Relaxed structures from a DFT study of randomly placed Rh atoms on Al sites in RhAl (Pm-3m); 6.1 per 100 lattice sites, or 12% of the Al sites

They can include metastable forms, forms that only their symmetry keeps from distorting, and reference structures, such as a clean host or a free molecule. Many lattices were held, and may come from another functional. Learned potentials proposed many of the starting structures, and made any amorphous part.

A periodic cell (93 Al and 119 Rh atoms), relaxed in PBEsol with the lattice free:
212
Lattice="-0.0008 -11.9242 5.9873 2.9768 -5.9555 -11.9617 14.894 2.9808 2.9913" pbc="T T T"
Rh 4.406 -7.405 -10.464
Al 10.411 -4.475 -10.421
Rh 8.934 -5.97 -8.963
Rh 2.929 -8.944 -8.914
Rh 5.951 -8.909 -8.9
Rh 11.919 -5.964 -8.919
Rh 5.987 -5.948 -8.93
Rh 2.959 -5.971 -8.794
Rh 4.539 -13.475 -7.498
Al 7.445 -10.347 -7.491
Al 4.473 -7.447 -7.476
Al 7.448 -7.429 -7.457
Al 10.424 -7.44 -7.46
Al 13.409 -7.437 -7.458
Al 4.446 -4.472 -7.481
Al 10.454 -4.479 -7.497
Al 13.408 -4.464 -7.466
Al 16.489 -4.362 -7.489
Al 4.404 -10.419 -7.446
Al 10.474 -10.394 -7.446
Al 7.445 -4.455 -7.443
Rh 5.876 -2.979 -6.09
Rh 9.025 -2.979 -6.119
Rh 5.946 -15.089 -5.991
Rh 2.957 -14.893 -5.981
Rh 2.957 -11.906 -5.951
Rh 11.921 -11.875 -5.957
Rh 5.957 -11.776 -5.989
Rh 8.941 -11.728 -5.973
Rh 2.962 -8.925 -5.953
Rh 8.939 -8.873 -5.961
Rh 11.924 -8.912 -5.962
Rh 14.883 -8.934 -5.974
Rh 5.939 -5.956 -5.976
Rh 11.921 -5.952 -5.962
Rh 14.888 -5.957 -5.96
Rh 8.955 -5.95 -5.996
Rh 2.955 -2.981 -5.98
Rh 11.932 -2.981 -5.982
Rh 5.946 -8.886 -5.947
Rh 2.965 -5.951 -5.927
Rh 14.87 -3.023 -5.933
Al 4.574 -13.427 -4.59
Rh 7.446 -13.433 -4.59
Al 10.319 -13.409 -4.593
Al 4.369 -16.51 -4.486
Al 7.432 -16.42 -4.454
Al 13.393 -13.406 -4.482
Al 4.464 -10.416 -4.478
Al 7.433 -10.412 -4.461
Al 13.407 -10.425 -4.482
Al 16.417 -10.41 -4.478
Al 16.38 -7.462 -4.474
Al 4.462 -7.431 -4.469
Al 7.442 -7.368 -4.478
Al 10.427 -7.427 -4.477
Al 13.42 -7.433 -4.481
Al 1.484 -4.455 -4.489
Al 10.384 -4.455 -4.5
Al 13.391 -4.465 -4.468
Al 4.508 -4.449 -4.479
Rh 7.463 -4.314 -4.476
Rh 7.483 -1.689 -4.465
Al 10.369 -1.521 -4.459
Al 13.426 -1.51 -4.497
Al 16.369 -1.457 -4.517
Al 10.433 -10.409 -4.405
Al 16.363 -4.471 -4.441
Rh 3 -14.859 -2.98
Rh 5.928 -14.939 -3.014
Rh 8.955 -14.93 -3.004
Rh 11.913 -14.896 -2.962
Rh 14.851 -14.943 -3.006
Rh 11.936 -11.952 -3.016
Rh 2.977 -11.914 -3.004
Rh 5.939 -11.885 -2.989
Rh 8.909 -11.931 -3.005
Rh 14.874 -11.889 -3.006
Rh 2.975 -8.933 -3.01
Rh 5.942 -8.919 -2.987
Rh 8.902 -8.896 -3.02
Rh 11.948 -8.895 -3.012
Rh 14.893 -8.932 -2.986
Rh 2.962 -5.955 -2.995
Rh 5.931 -5.957 -2.996
Rh 8.976 -5.965 -2.962
Rh 11.929 -5.954 -2.981
Rh 14.895 -5.955 -2.974
Rh 2.956 -3 -3.013
Rh 11.937 -3.002 -2.996
Rh 14.893 -2.971 -2.964
Rh 9.053 -3.07 -2.865
Rh 5.853 -3.006 -2.875
Al 7.543 -1.478 -1.556
Rh 16.422 -13.475 -1.497
Al 4.461 -13.4 -1.535
Al 7.424 -13.434 -1.542
Al 13.475 -13.42 -1.489
Al 10.447 -13.347 -1.526
Al 16.386 -10.474 -1.495
Al 4.477 -10.435 -1.501
Al 7.488 -10.422 -1.493
Rh 10.406 -10.43 -1.481
Al 13.341 -10.432 -1.495
Al 1.455 -7.461 -1.512
Al 7.461 -7.451 -1.511
Al 10.423 -7.496 -1.488
Al 16.388 -7.455 -1.484
Al 13.413 -7.445 -1.492
Al 1.454 -4.466 -1.521
Al 7.467 -4.458 -1.538
Al 13.401 -4.461 -1.487
Al 16.38 -4.459 -1.477
Al 1.484 -1.506 -1.518
Al 4.468 -1.504 -1.474
Al 13.319 -1.463 -1.511
Rh 10.4 -1.312 -1.509
Al 1.494 -10.435 -1.446
Al 4.475 -7.404 -1.441
Al 4.441 -4.511 -1.391
Al 10.471 -4.473 -1.433
Rh 3.003 -8.917 -0.106
Rh 6.089 -5.96 -0.074
Rh 2.939 -2.983 -0.075
Rh 2.999 -11.956 -0.027
Rh 8.886 -11.968 -0.024
Rh 11.954 -11.963 -0.008
Rh 5.953 -11.938 -0.024
Rh 14.89 -11.895 0.017
Rh 5.951 -8.946 -0.026
Rh 8.892 -8.888 0.017
Rh 11.954 -8.887 0.023
Rh 14.908 -8.931 -0.012
Rh 2.832 -5.981 -0.05
Rh 8.972 -5.963 0.014
Rh 11.935 -5.959 0.011
Rh 14.895 -5.961 -0.008
Rh 5.997 -2.962 0.006
Rh 11.924 -2.985 0.026
Rh 14.88 -2.978 -0.011
Rh 5.968 -0.068 0.023
Rh 2.994 -0.044 -0.043
Rh 14.888 -0.017 -0.028
Rh 8.947 -2.998 0.057
Rh 11.983 -0.004 0.127
Rh 8.869 -0.012 0.152
Al 4.421 -10.428 1.442
Al 7.386 -10.449 1.447
Al 10.434 -10.421 1.404
Al 1.49 -13.377 1.497
Al 4.528 -13.432 1.495
Al 13.428 -10.407 1.481
Al 16.384 -10.428 1.496
Rh 1.544 -10.35 1.547
Al 10.416 -7.436 1.501
Al 13.423 -7.443 1.519
Rh 4.46 -4.58 1.462
Al 7.416 -4.466 1.502
Al 10.422 -4.469 1.507
Al 13.392 -4.46 1.503
Al 1.524 -4.402 1.514
Al 4.404 -1.559 1.487
Al 7.432 -1.517 1.528
Al 10.433 -1.488 1.482
Al 13.414 -1.515 1.524
Al 10.433 1.472 1.482
Al 13.411 1.498 1.489
Al 1.601 -7.575 1.646
Al 7.347 -7.447 1.598
Rh 4.467 -7.296 1.559
Rh 8.902 -11.845 2.83
Rh 11.964 -11.911 2.851
Rh 8.949 -8.95 2.905
Rh 3.02 -11.989 2.99
Rh 5.969 -11.962 3.001
Rh 14.9 -11.924 3
Rh 5.955 -9.068 2.998
Rh 11.907 -8.919 2.974
Rh 14.888 -8.949 2.984
Rh 11.9 -5.955 2.997
Rh 8.958 -5.928 2.985
Rh 14.859 -5.929 2.972
Rh 8.954 -2.961 3.017
Rh 11.901 -2.979 3.013
Rh 14.864 -2.991 2.999
Rh 5.98 -2.945 3.011
Rh 11.921 -0.005 3.046
Rh 14.861 -0.035 2.959
Rh 3.204 -9.021 3.11
Rh 2.93 -5.838 3.091
Rh 6.01 -5.847 3.104
Al 1.463 -10.385 4.335
Al 4.521 -10.556 4.506
Rh 10.406 -10.572 4.488
Al 7.562 -10.426 4.481
Al 13.318 -10.449 4.473
Rh 7.39 -7.485 4.523
Al 10.329 -7.512 4.494
Al 13.405 -7.462 4.47
Al 10.416 -4.476 4.498
Al 13.387 -4.458 4.482
Al 13.414 -1.48 4.5
Al 4.524 -7.431 4.595
Rh 14.848 -8.977 5.924
Rh 5.957 -9.131 5.973
Rh 11.905 -8.913 5.993
Rh 11.866 -5.956 5.969
Rh 14.73 -5.953 5.965
Rh 14.872 -2.964 5.957
Rh 8.96 -8.973 6.086
Al 13.361 -7.443 7.508
Rh 14.914 -8.933 8.785

A periodic cell (93 Al and 119 Rh atoms), relaxed in PBEsol with the lattice free:
212
Lattice="-3.0142 11.912 5.909 3.0138 -5.9644 11.8346 15.0787 2.9812 -0.0029" pbc="T T T"
Al 1.518 1.506 1.486
Al 4.539 1.469 1.451
Al 7.563 1.481 1.474
Rh 10.542 1.463 1.507
Al 10.557 4.371 1.51
Al 13.549 4.438 1.507
Al 7.535 4.454 1.466
Rh 3.021 -0.003 2.95
Rh 6.04 5.929 2.942
Rh -0.01 5.999 2.943
Rh 3.037 5.984 2.94
Rh 6.009 -0.004 2.962
Rh -0.037 2.947 2.971
Rh 3.054 2.947 2.96
Rh 6.019 2.972 2.956
Rh 8.983 2.994 2.988
Rh 12.114 2.984 3.009
Rh 15.091 2.976 2.957
Rh 9.053 5.943 2.96
Rh 12.057 5.962 2.967
Al 1.512 4.475 4.336
Al 1.517 -1.468 4.432
Al 4.51 -1.48 4.436
Al 1.52 1.506 4.421
Al 4.526 1.484 4.446
Al 10.512 1.487 4.38
Al 4.522 4.47 4.411
Al 7.527 4.464 4.445
Al 4.526 7.448 4.412
Al 7.536 7.425 4.429
Al -1.494 7.451 4.418
Al 1.526 7.469 4.388
Al 13.583 7.461 4.403
Al 7.558 10.399 4.397
Al 10.556 10.382 4.44
Al 13.587 1.434 4.534
Al 7.509 1.482 4.47
Al 10.543 4.478 4.45
Al 13.579 4.466 4.456
Al 10.551 7.451 4.512
Rh 3.005 0.018 5.914
Rh 5.994 0.006 5.93
Rh 9.016 0.004 5.937
Rh 11.972 0.017 5.891
Rh 15.19 0.001 5.894
Rh 0.027 3.006 5.903
Rh 3.02 3.007 5.902
Rh 6.017 2.984 5.921
Rh 9.026 2.975 5.928
Rh 12.006 3.016 5.908
Rh 15.14 3.027 5.893
Rh 9.004 5.942 5.913
Rh 0.044 5.966 5.886
Rh 3.02 5.964 5.886
Rh 6.008 5.95 5.897
Rh 12.101 5.964 5.902
Rh 0.033 8.938 5.888
Rh 3.008 8.94 5.888
Rh 6.005 8.921 5.915
Rh 8.973 8.939 5.907
Rh 12.135 8.955 5.885
Rh 0.016 11.875 5.893
Rh 2.996 11.903 5.884
Rh 5.984 11.868 5.906
Rh 9.111 11.853 5.925
Rh 12.071 11.887 5.911
Rh 12.05 14.824 5.925
Al 4.467 -1.472 7.403
Al 10.591 -1.484 7.385
Al 7.515 1.402 7.443
Al 1.529 1.531 7.394
Al 4.505 1.532 7.401
Al 10.603 1.5 7.392
Rh 13.6 1.496 7.392
Al 13.568 4.429 7.369
Al 1.523 4.493 7.38
Al 4.521 4.487 7.442
Al 7.527 4.459 7.4
Al 4.509 7.445 7.397
Al 7.518 7.434 7.381
Al 13.59 7.439 7.353
Al -1.452 7.471 7.357
Al 1.531 7.458 7.377
Al -1.491 10.432 7.366
Al 1.523 10.425 7.373
Al 4.484 10.412 7.39
Al 7.483 10.497 7.398
Al 10.52 13.374 7.415
Al 1.428 -1.471 7.507
Al 10.551 4.555 7.463
Rh 10.556 7.509 7.463
Al 10.572 10.301 7.492
Rh 7.503 -1.616 7.569
Rh 9.028 2.95 8.844
Rh 0.054 5.989 8.848
Rh 0.014 8.958 8.847
Rh 8.835 8.972 8.84
Rh 12.281 8.958 8.838
Rh 12.123 11.96 8.829
Rh 2.944 -3.037 8.871
Rh 5.745 -2.997 8.907
Rh 9.291 -3.003 8.879
Rh 15.078 -0.129 8.879
Rh 5.853 0.016 8.902
Rh 9.18 -0.007 8.859
Rh 12.094 -0.036 8.908
Rh 3.002 0.064 8.867
Rh 0.027 3.021 8.862
Rh 3.004 3.027 8.865
Rh 6.052 3.003 8.871
Rh 12.042 2.987 8.867
Rh 15.085 3.123 8.879
Rh 3.006 5.99 8.855
Rh 6.016 5.973 8.854
Rh 8.959 5.953 8.872
Rh 12.18 5.963 8.866
Rh 3.004 8.937 8.873
Rh 5.939 8.93 8.884
Rh 5.925 11.879 8.904
Rh 9.057 11.916 8.881
Rh 7.509 -1.548 10.188
Al 10.57 7.564 10.176
Al 7.543 1.36 10.283
Al 10.586 1.481 10.337
Al 13.694 1.468 10.254
Al 1.5 4.483 10.327
Al 1.467 7.477 10.33
Al 7.516 7.488 10.321
Al 13.625 7.469 10.332
Rh 10.582 10.386 10.281
Al 13.564 10.452 10.336
Al 4.462 -4.539 10.39
Al 10.571 -1.503 10.377
Al 13.582 -1.523 10.372
Al 16.552 -1.504 10.366
Al 1.487 1.488 10.36
Rh 16.579 1.497 10.387
Al 4.513 1.641 10.391
Al 7.61 4.454 10.351
Al 13.511 4.47 10.379
Al 7.517 10.443 10.357
Al 4.412 -1.493 10.493
Rh 4.539 4.538 10.537
Rh 10.57 4.458 10.47
Al 4.52 7.335 10.527
Al 4.496 10.38 10.454
Rh 2.967 -3.154 11.847
Rh 6.054 -3.106 11.805
Rh 9.065 -3.028 11.836
Rh 12.04 -2.982 11.821
Rh 15.113 -3.003 11.842
Rh 9.071 -0.076 11.836
Rh 6.015 0.072 11.813
Rh 3.016 0.161 11.844
Rh 9.013 2.803 11.78
Rh 12.155 2.806 11.79
Rh 6.178 2.99 11.846
Rh -0.068 5.968 11.824
Rh 2.76 5.984 11.85
Rh 15.037 5.959 11.831
Rh 9.112 6.131 11.777
Rh 12.095 6.106 11.779
Rh 2.894 8.943 11.821
Rh 6.106 8.944 11.835
Rh 12.108 8.937 11.847
Rh -0.027 8.964 11.818
Rh 9.056 8.96 11.828
Rh 12.093 -0.059 11.852
Rh 15.039 -0.059 11.881
Rh 2.869 3.022 11.855
Rh 15.054 3.018 11.87
Rh 6.297 5.965 11.872
Rh 10.578 4.428 13.116
Rh 4.501 -1.518 13.239
Al 7.465 -1.52 13.212
Al 16.661 1.491 13.211
Rh 4.537 4.604 13.186
Al 10.556 10.488 13.21
Al 7.559 1.437 13.309
Al 13.598 1.447 13.328
Al 1.461 1.495 13.323
Al 10.57 1.486 13.287
Al 4.542 1.568 13.289
Al 1.44 4.451 13.33
Al 7.736 4.458 13.279
Al 13.459 4.463 13.274
Al 1.423 7.446 13.31
Rh 4.507 7.434 13.347
Al 10.592 7.439 13.31
Al 13.564 7.437 13.322
Al 7.628 7.47 13.329
Al 13.561 10.398 13.308
Rh 9.074 2.928 14.799
Rh 12.082 2.927 14.797
Rh 2.989 2.984 14.782
Rh 6.078 2.988 14.765
Rh 15.075 2.963 14.782
Rh -0.06 5.909 14.808
Rh 2.859 5.928 14.791
Rh 6.212 5.92 14.767
Rh 9.14 5.946 14.814
Rh 12.07 5.934 14.807
Rh 15.046 5.925 14.791
Rh 9.154 8.919 14.797
Rh 12.067 8.887 14.802
Al 4.535 4.51 16.142
Al 4.541 7.503 16.067
Al 1.482 4.427 16.281
Al 7.567 4.442 16.254
Al 7.598 7.413 16.274
Al 13.555 7.401 16.276
Al 10.585 7.405 16.363

A periodic cell (93 Al and 119 Rh atoms), relaxed in PBEsol with the lattice free:
212
Lattice="-0.0018 -5.9203 12.1065 -8.8837 8.8792 6.0541 -11.8404 -8.8772 -3.023" pbc="T T T"
Al -10.228 -7.374 -1.571
Al -13.285 -7.291 -1.541
Rh -11.808 -8.845 -0.114
Rh -14.878 -5.936 -0.071
Rh -11.768 -5.947 0.052
Rh -8.867 -5.875 0.065
Rh -8.911 -2.974 0.09
Rh -6.023 -3.029 0.285
Rh -13.471 -7.542 1.52
Al -10.421 -7.432 1.528
Al -13.349 -4.55 1.467
Al -16.269 -4.535 1.538
Al -4.407 -4.442 1.532
Al -13.325 -1.49 1.516
Al -10.372 -1.466 1.541
Al -7.445 -1.457 1.543
Al -4.458 -1.502 1.457
Al -1.449 -1.495 1.491
Al -10.382 -4.45 1.558
Al -7.457 -4.46 1.64
Rh -2.959 0.03 2.697
Rh -2.951 -2.972 2.948
Rh -11.842 -11.834 3.039
Rh -8.887 -8.876 3.025
Rh -17.736 -2.994 3.036
Rh -14.798 -2.977 3.041
Rh -11.859 -2.967 3.046
Rh -14.782 -0.021 2.967
Rh -11.858 -0.007 3.03
Rh -5.938 0.005 2.963
Rh -5.938 2.966 3.007
Rh -11.856 -5.922 3.075
Rh -8.907 -5.93 3.066
Rh -5.921 -5.916 3.07
Rh -8.905 -2.95 3.085
Rh -5.924 -2.946 3.105
Rh -17.721 -0.098 3.058
Rh -20.713 -0.01 3.054
Rh -8.903 0.001 3.057
Rh -8.884 2.938 3.083
Rh -11.841 -8.866 3.163
Rh -14.8 -5.912 3.172
Al -10.371 -10.364 4.536
Al -7.405 -7.401 4.521
Al -10.386 -4.444 4.548
Al -19.22 -1.492 4.545
Al -13.341 -1.467 4.527
Al -10.381 -1.472 4.543
Rh -4.278 -1.314 4.548
Rh -1.599 -1.303 4.526
Al -10.386 1.475 4.545
Al -7.314 1.456 4.548
Rh -16.214 1.579 4.524
Al -13.469 1.608 4.525
Al -10.422 4.413 4.529
Rh -13.482 4.548 4.532
Al -13.298 -10.387 4.625
Al -13.306 -7.379 4.623
Al -10.374 -7.393 4.564
Al -16.283 -4.432 4.568
Al -13.326 -4.435 4.561
Al -7.398 -4.425 4.559
Al -4.412 -4.349 4.594
Al -16.251 -1.441 4.556
Al -7.338 -1.433 4.552
Rh -4.304 1.334 4.568
Al -7.366 4.412 4.568
Rh -11.852 -11.833 6.036
Rh -8.894 -8.869 6.009
Rh -8.9 -5.909 6.042
Rh -5.933 -5.93 5.995
Rh -5.958 -2.926 6.042
Rh -11.862 -0.001 6.022
Rh -8.895 0 6.039
Rh -11.827 -8.87 6.115
Rh -14.803 -5.906 6.128
Rh -11.846 -5.91 6.095
Rh -17.759 -2.963 6.065
Rh -14.805 -2.969 6.061
Rh -11.854 -2.963 6.053
Rh -8.906 -2.955 6.051
Rh -2.877 -2.941 6.105
Rh -17.754 -0.014 6.09
Rh -14.783 -0.024 6.088
Rh -11.85 2.941 6.062
Rh -8.872 2.946 6.051
Rh -5.913 2.944 6.101
Rh -11.788 5.896 6.095
Rh -8.836 5.901 6.083
Rh -14.803 -8.872 6.189
Rh -5.939 -0.005 6.189
Rh -14.82 2.977 6.249
Rh -2.954 -0.012 6.416
Al -10.345 -10.42 7.536
Al -7.425 -7.383 7.515
Al -4.297 -7.308 7.524
Al -7.341 -4.419 7.538
Al -13.324 -1.484 7.548
Al -10.369 -1.475 7.538
Al -10.373 1.485 7.534
Al -10.343 4.427 7.547
Al -16.295 -7.399 7.607
Al -13.321 -7.4 7.612
Al -10.352 -7.392 7.57
Rh -4.382 -4.467 7.561
Al -1.571 -4.548 7.585
Al -16.296 -4.442 7.585
Al -13.321 -4.442 7.586
Al -10.353 -4.44 7.571
Al -4.45 -1.595 7.614
Al -16.299 -1.477 7.56
Al -7.408 -1.495 7.574
Al -19.345 -1.439 7.57
Al -16.31 1.473 7.552
Al -13.323 1.485 7.565
Al -7.409 1.482 7.574
Al -4.456 1.489 7.637
Al -7.388 4.434 7.571
Al -13.311 -10.358 7.655
Rh -5.891 -8.869 8.748
Rh -8.894 -8.86 9.004
Rh -8.891 -5.912 9.045
Rh -5.969 -5.94 8.984
Rh -11.845 -2.966 9.049
Rh -14.81 -0.004 9.047
Rh -11.849 -0.01 9
Rh -8.885 -0.001 9.01
Rh -11.832 2.955 9.041
Rh -11.8 -11.825 9.082
Rh -8.837 -11.684 9.121
Rh -14.827 -8.855 9.099
Rh -11.802 -8.85 9.062
Rh -17.771 -5.917 9.078
Rh -14.801 -5.912 9.106
Rh -11.844 -5.921 9.101
Rh -17.768 -2.951 9.05
Rh -14.807 -2.962 9.052
Rh -8.893 -2.965 9.055
Rh -5.945 -2.955 9.136
Rh -5.93 0.002 9.124
Rh -8.875 2.965 9.055
Rh -5.921 2.963 9.108
Rh -8.87 5.922 9.061
Rh -2.93 -5.949 9.206
Rh -2.941 -2.954 9.167
Al -4.487 -4.517 10.547
Al -13.339 -1.494 10.544
Al -13.334 1.496 10.534
Al -10.341 1.489 10.54
Rh -13.318 -10.381 10.611
Al -10.398 -10.336 10.634
Al -7.243 -10.28 10.572
Al -13.316 -7.475 10.623
Rh -7.275 -7.507 10.586
Al -16.286 -7.418 10.602
Al -10.283 -7.422 10.607
Al -10.351 -4.465 10.581
Al -7.405 -4.51 10.589
Al -19.276 -4.442 10.61
Al -16.28 -4.439 10.578
Al -13.317 -4.449 10.591
Al -1.415 -4.448 10.612
Al -16.277 -1.468 10.555
Al -10.362 -1.497 10.562
Al -7.403 -1.497 10.572
Al -4.463 -1.485 10.622
Al -7.391 1.493 10.573
Al -10.365 4.524 10.558
Al -7.418 4.459 10.596
Rh -4.654 -7.546 10.653
Rh -11.863 0.002 11.895
Rh -8.859 -0.003 11.918
Rh -11.803 2.953 11.937
Rh -17.74 -5.955 12.017
Rh -2.972 -5.92 12.04
Rh -14.795 -2.961 12.033
Rh -11.832 -2.979 12.038
Rh -17.741 -2.944 12.008
Rh -14.804 0.004 11.996
Rh -8.875 2.981 12.043
Rh -14.799 -5.915 12.095
Rh -11.841 -5.928 12.099
Rh -8.898 -5.926 12.137
Rh -8.891 -2.978 12.054
Rh -3.008 -2.977 12.056
Rh -5.962 -2.93 12.115
Rh -5.942 0.006 12.132
Rh -14.84 -8.874 12.176
Rh -11.835 -8.869 12.174
Rh -5.975 -5.863 12.182
Al -16.299 -1.469 13.515
Al -16.291 -7.412 13.614
Rh -19.178 -4.429 13.64
Al -13.313 -4.437 13.582
Al -10.367 -4.388 13.618
Al -7.45 -4.407 13.638
Al -4.491 -4.407 13.568
Al -7.514 -1.457 13.635
Al -4.425 -1.468 13.61
Al -13.148 -1.445 13.583
Rh -10.362 -1.316 13.63
Rh -10.364 1.344 13.609
Al -7.518 1.437 13.613
Al -16.396 -4.441 13.653
Rh -14.792 -2.917 14.902
Rh -11.844 -3.018 15.146
Rh -5.928 -0.018 15.137
Rh -8.875 2.961 15.127
Rh -11.836 0.048 15.258
Rh -8.851 0 15.319
Al -10.357 1.488 16.694
Al -7.374 1.549 16.659
